Relaxed surfaces of Ge4CaSc3Te4 (P4mm)

Miller indices refer to the conventional cell with roughly a = 5.5 Å, c = 9.0 Å. A slab's termination, or an adsorbate's site, needn't be the most stable one. Unless it was free, the lattice is the bulk crystal's, which may come from another functional.

A (001) slab (2 Ca, 8 Ge, 6 Sc and 8 Te atoms), relaxed in r2SCAN+rVV10 with the first 8 atoms held:
24
Lattice="5.5765 0 0 0 5.5765 0 0 0 30.7492" pbc="T T F"
Ca 0 0 13.131
Sc 2.788 2.788 13.28
Te 2.788 0 14.286
Te 0 2.788 14.286
Te 2.788 2.788 16.463
Te 0 0 16.802
Sc 2.788 0 17.473
Sc 0 2.788 17.473
Te 2.788 2.788 7.297
Te 0 0 7.635
Sc 2.788 0 8.527
Sc 0 2.788 8.527
Ge 1.509 1.509 10.811
Ge 4.067 1.509 10.811
Ge 1.509 4.067 10.811
Ge 4.067 4.067 10.811
Ge 1.502 1.502 19.741
Ge 4.075 1.502 19.741
Ge 1.502 4.075 19.741
Ge 4.075 4.075 19.741
Ca 0 0 22.073
Sc 2.788 2.788 22.178
Te 2.788 0 23.124
Te 0 2.788 23.124
